Relaxed structures: Fm-3m Xe(111) on C2/c BiVO4(010)

5 cells of Xe(111) on 3 of BiVO4(010), with [1-21] along [102]; the film is strained by +0.2% and −3.5% in the plane and +0.9% along its normal. The learned potential PET-MAD placed the film on the substrate, for up to three pairs of terminations. DFT then relaxed up to 6 Å on each side of the interface, with the rest of the substrate held and the rest of the film rigid, and the same atoms of each slab alone.

The interface (Bi24O96V24Xe30), relaxed in r2SCAN+rVV10:
174
Lattice="5.112 5.1177 0 -10.2192 5.1177 0 0 0 57.6" pbc="T T F"
O -4.593 3.979 7.244
O 0.517 3.979 7.244
O -8.202 6.263 7.239
O -3.092 6.263 7.239
O 2.019 6.263 7.239
O -4.592 9.097 7.244
Bi -1.269 2.562 8.215
V -8.943 5.119 8.181
V -3.833 5.119 8.181
V 1.277 5.119 8.181
Bi -6.378 7.68 8.215
Bi -1.268 7.68 8.215
O -0.035 0.831 9.087
O -7.614 4.291 9.067
O -2.504 4.291 9.067
O 2.606 4.291 9.067
O -5.144 5.949 9.087
O -0.033 5.949 9.087
O -2.525 1.801 10.026
O -5.131 3.322 10.019
O -0.02 3.321 10.019
O -7.634 6.919 10.026
O -2.524 6.919 10.026
O -5.129 8.439 10.019
V -3.831 2.558 10.922
V 1.279 2.558 10.922
Bi -6.384 5.117 10.924
Bi -1.274 5.117 10.924
Bi 3.837 5.117 10.924
V -3.83 7.675 10.922
O 0.594 1.327 11.868
O -3.151 3.794 11.862
O 1.96 3.794 11.862
O -4.515 6.445 11.868
O 0.595 6.445 11.868
O -3.149 8.912 11.862
O -1.99 1.288 12.97
O -5.674 3.829 12.97
O -0.564 3.829 12.97
O -7.099 6.406 12.97
O -1.988 6.406 12.97
O -5.672 8.947 12.97
V -1.277 2.559 13.892
Bi -8.942 5.118 13.886
Bi -3.831 5.118 13.886
Bi 1.279 5.118 13.886
V -6.386 7.677 13.892
V -1.275 7.677 13.892
O 0 1.835 14.808
O -2.554 3.282 14.808
O 2.557 3.282 14.808
O -5.109 6.953 14.808
O 0.002 6.953 14.808
O -2.552 8.4 14.808
O -5.109 4.394 15.846
O 0.001 4.394 15.846
O -7.663 5.841 15.846
O -2.553 5.841 15.846
O 2.557 5.841 15.846
O -5.108 9.512 15.846
Bi -3.832 2.559 16.767
Bi 1.278 2.559 16.767
V -6.386 5.118 16.762
V -1.276 5.118 16.762
V 3.834 5.118 16.762
Bi -3.83 7.677 16.767
O -0.564 1.271 17.684
O -7.1 3.847 17.684
O -1.989 3.847 17.684
O 3.121 3.847 17.684
O -5.673 6.388 17.684
O -0.563 6.388 17.684
O -4.544 3.847 18.752
O 0.566 3.847 18.752
O -8.228 6.388 18.752
O -3.118 6.388 18.752
O 1.992 6.388 18.752
O -4.543 8.965 18.752
Bi -1.277 2.559 19.669
V -8.942 5.118 19.674
V -3.831 5.118 19.674
V 1.279 5.118 19.674
Bi -6.386 7.677 19.669
Bi -1.275 7.677 19.669
O 0.001 0.724 20.59
O -7.665 4.394 20.59
O -2.554 4.394 20.59
O 2.556 4.394 20.59
O -5.108 5.841 20.59
O 0.002 5.841 20.59
O -2.555 1.835 21.628
O -5.109 3.282 21.628
O 0.001 3.282 21.628
O -7.664 6.953 21.628
O -2.553 6.953 21.628
O -5.107 8.4 21.628
V -3.832 2.559 22.544
V 1.278 2.559 22.544
Bi -6.386 5.118 22.549
Bi -1.276 5.118 22.549
Bi 3.834 5.118 22.549
V -3.83 7.676 22.544
O 0.565 1.288 23.466
O -3.119 3.83 23.466
O 1.992 3.83 23.466
O -4.543 6.406 23.466
O 0.567 6.406 23.466
O -3.117 8.947 23.466
O -1.954 1.327 24.594
O -5.696 3.795 24.564
O -0.589 3.795 24.57
O -7.064 6.445 24.595
O -1.956 6.446 24.587
O -5.7 8.914 24.57
V -1.281 2.573 25.526
Bi -8.948 5.113 25.521
Bi -3.837 5.113 25.514
Bi 1.272 5.11 25.52
V -6.392 7.693 25.526
V -1.28 7.692 25.519
O 0.021 1.794 26.435
O -2.592 3.312 26.407
O 2.514 3.306 26.409
O -5.089 6.912 26.432
O 0.017 6.908 26.431
O -2.587 8.432 26.401
O -5.116 4.281 27.322
O -0.011 4.282 27.336
O -5.125 9.401 27.327
O -7.763 5.929 27.425
O -2.655 5.941 27.41
O 2.455 5.932 27.414
Bi -3.919 2.528 28.233
Bi 1.19 2.527 28.242
Bi -3.913 7.646 28.233
V -6.377 5.138 28.26
V -1.286 5.135 28.261
V 3.827 5.131 28.263
O -0.474 1.183 29.166
O -1.962 4.017 29.246
O -5.553 6.311 29.153
O -0.476 6.3 29.167
O -7.019 4.021 29.263
O 3.166 4.011 29.254
Xe 0.229 3.924 32.013
Xe -2.945 6.977 31.962
Xe -3.969 2.927 32.058
Xe -7.047 6.004 32.279
Xe 4.257 4.976 32.426
Xe -2.195 4.642 35.717
Xe 0.869 1.62 35.828
Xe -6.294 3.622 35.762
Xe 1.86 5.698 35.808
Xe -5.245 7.716 35.847
Xe -1.473 2.334 39.368
Xe 2.616 3.357 39.368
Xe -8.627 4.381 39.368
Xe -4.538 5.404 39.368
Xe -0.449 6.428 39.368
Xe -3.857 3.016 42.935
Xe 0.231 4.04 42.935
Xe 4.32 5.063 42.935
Xe -6.923 6.087 42.935
Xe -2.834 7.11 42.935
Xe 0.927 1.707 46.574
Xe -6.227 3.754 46.574
Xe -2.138 4.777 46.574
Xe 1.95 5.801 46.574
Xe -5.204 7.848 46.574
Xe -1.458 2.383 50.192
Xe 2.631 3.407 50.192
Xe -8.611 4.431 50.192
Xe -4.523 5.454 50.192
Xe -0.434 6.478 50.192

The strained slab of Fm-3m Xe(111) alone (Xe30), relaxed in r2SCAN+rVV10:
30
Lattice="5.112 5.1177 0 -10.2192 5.1177 0 0 0 32" pbc="T T F"
Xe -3.944 2.937 6.978
Xe 0.147 3.956 6.977
Xe 4.234 4.981 6.982
Xe -7.011 6.006 6.972
Xe -2.92 7.027 6.969
Xe 0.86 1.602 10.589
Xe -6.3 3.643 10.579
Xe -2.213 4.665 10.589
Xe 1.878 5.693 10.587
Xe -5.271 7.739 10.59
Xe -1.448 2.359 14.207
Xe 2.64 3.383 14.207
Xe -8.602 4.407 14.207
Xe -4.514 5.43 14.207
Xe -0.425 6.454 14.207
Xe -3.833 3.042 17.774
Xe 0.256 4.065 17.774
Xe 4.344 5.089 17.774
Xe -6.898 6.112 17.774
Xe -2.81 7.136 17.774
Xe 0.952 1.732 21.413
Xe -6.202 3.78 21.413
Xe -2.114 4.803 21.413
Xe 1.975 5.827 21.413
Xe -5.179 7.874 21.413
Xe -1.433 2.409 25.031
Xe 2.656 3.432 25.031
Xe -8.587 4.456 25.031
Xe -4.498 5.48 25.031
Xe -0.41 6.503 25.031

The interface (Bi24O96V24Xe30), relaxed in r2SCAN+rVV10:
174
Lattice="5.112 5.1177 0 -10.2192 5.1177 0 0 0 57.6" pbc="T T F"
O -2.704 1.825 7.3
O -4.987 3.328 7.329
O 0.123 3.328 7.329
O -7.813 6.943 7.3
O -2.702 6.943 7.3
O -4.986 8.445 7.329
V -3.836 2.559 8.255
V 1.275 2.559 8.255
Bi -6.378 5.098 8.287
Bi -1.267 5.098 8.287
Bi 3.843 5.098 8.287
V -3.834 7.677 8.255
O 0.452 1.229 9.141
O -4.657 6.346 9.141
O 0.453 6.346 9.141
O -3 3.873 9.153
O 2.111 3.873 9.153
O -2.998 8.99 9.153
O -2.035 1.259 10.098
O -5.629 3.86 10.099
O -0.518 3.86 10.099
O -7.144 6.377 10.098
O -2.034 6.377 10.098
O -5.627 8.977 10.099
V -1.28 2.558 10.997
Bi -8.939 5.119 11.001
Bi -3.829 5.119 11.001
Bi 1.282 5.119 11.001
V -6.389 7.675 10.997
V -1.278 7.675 10.997
O -0.042 1.871 11.938
O -2.513 3.245 11.943
O 2.597 3.245 11.943
O -5.151 6.989 11.938
O -0.04 6.989 11.938
O -2.512 8.363 11.943
O -5.109 4.394 13.029
O 0.001 4.394 13.029
O -7.663 5.841 13.029
O -2.553 5.841 13.029
O 2.557 5.841 13.029
O -5.108 9.512 13.029
V -6.386 5.118 13.945
V -1.276 5.118 13.945
V 3.834 5.118 13.945
Bi -3.832 2.559 13.95
Bi 1.278 2.559 13.95
Bi -3.83 7.677 13.95
O -0.564 1.271 14.867
O -7.1 3.847 14.867
O -1.989 3.847 14.867
O 3.121 3.847 14.867
O -5.673 6.388 14.867
O -0.563 6.388 14.867
O -4.544 3.847 15.935
O 0.566 3.847 15.935
O -8.228 6.388 15.935
O -3.118 6.388 15.935
O 1.992 6.388 15.935
O -4.543 8.965 15.935
Bi -1.277 2.559 16.852
V -8.942 5.118 16.857
V -3.831 5.118 16.857
V 1.279 5.118 16.857
Bi -6.386 7.677 16.852
Bi -1.275 7.677 16.852
O 0.001 0.724 17.773
O -7.665 4.394 17.773
O -2.554 4.394 17.773
O 2.556 4.394 17.773
O -5.108 5.841 17.773
O 0.002 5.841 17.773
O -2.555 1.835 18.812
O -5.109 3.282 18.812
O 0.001 3.282 18.812
O -7.664 6.953 18.812
O -2.553 6.953 18.812
O -5.107 8.4 18.812
V -3.832 2.559 19.728
V 1.278 2.559 19.728
Bi -6.386 5.118 19.733
Bi -1.276 5.118 19.733
Bi 3.834 5.118 19.733
V -3.83 7.676 19.728
O 0.565 1.288 20.649
O -3.119 3.83 20.649
O 1.992 3.83 20.649
O -4.543 6.406 20.649
O 0.567 6.406 20.649
O -3.117 8.947 20.649
O -1.99 1.288 21.717
O -5.674 3.829 21.717
O -0.564 3.829 21.717
O -7.099 6.406 21.717
O -1.988 6.406 21.717
O -5.672 8.947 21.717
V -1.277 2.559 22.639
Bi -8.942 5.118 22.634
Bi -3.831 5.118 22.634
Bi 1.279 5.118 22.634
V -6.386 7.677 22.639
V -1.275 7.677 22.639
O 0 1.835 23.555
O -2.554 3.282 23.555
O 2.557 3.282 23.555
O -5.109 6.953 23.555
O 0.002 6.953 23.555
O -2.552 8.4 23.555
O -5.147 4.422 24.641
O -0.035 4.422 24.636
O -5.147 9.542 24.639
O -7.617 5.798 24.663
O -2.51 5.801 24.661
O 2.606 5.795 24.665
Bi -3.84 2.566 25.591
Bi 1.272 2.566 25.582
V -6.369 5.124 25.595
V -1.261 5.123 25.588
V 3.852 5.123 25.598
Bi -3.837 7.686 25.588
O -0.531 1.32 26.476
O -7.15 3.826 26.505
O -2.042 3.829 26.5
O 3.066 3.823 26.506
O -5.635 6.433 26.478
O -0.534 6.429 26.477
O -4.664 3.844 27.397
O 0.437 3.848 27.394
O -4.684 8.984 27.389
O -8.127 6.498 27.494
O -3.037 6.518 27.507
O 2.083 6.502 27.501
Bi -1.311 2.655 28.31
V -8.938 5.124 28.329
V -3.826 5.119 28.331
V 1.282 5.12 28.329
Bi -6.431 7.77 28.308
Bi -1.32 7.765 28.313
O -7.785 4.286 29.23
O -2.642 4.318 29.227
O 2.446 4.298 29.235
O 0.168 0.686 29.317
O -4.957 5.753 29.326
O 0.15 5.773 29.311
Xe 0.115 3.55 32.035
Xe -2.853 6.771 32.005
Xe -3.962 2.643 32.056
Xe -7.005 5.76 32.255
Xe 4.226 4.602 32.36
Xe -6.277 3.345 35.737
Xe -2.2 4.367 35.694
Xe 0.861 1.308 35.792
Xe 1.858 5.399 35.759
Xe -5.245 7.435 35.831
Xe -1.454 2.045 39.324
Xe 2.635 3.068 39.324
Xe -4.519 5.115 39.324
Xe -0.43 6.139 39.324
Xe -3.495 9.209 39.324
Xe -3.838 2.727 42.89
Xe 0.25 3.75 42.89
Xe 4.339 4.774 42.89
Xe -6.904 5.798 42.89
Xe -2.815 6.821 42.89
Xe 0.946 1.418 46.529
Xe -6.208 3.465 46.529
Xe -2.119 4.488 46.529
Xe 1.97 5.512 46.529
Xe -5.184 7.559 46.529
Xe -1.438 2.094 50.148
Xe 2.65 3.118 50.148
Xe -4.504 5.165 50.148
Xe -0.415 6.188 50.148
Xe -3.48 9.259 50.148
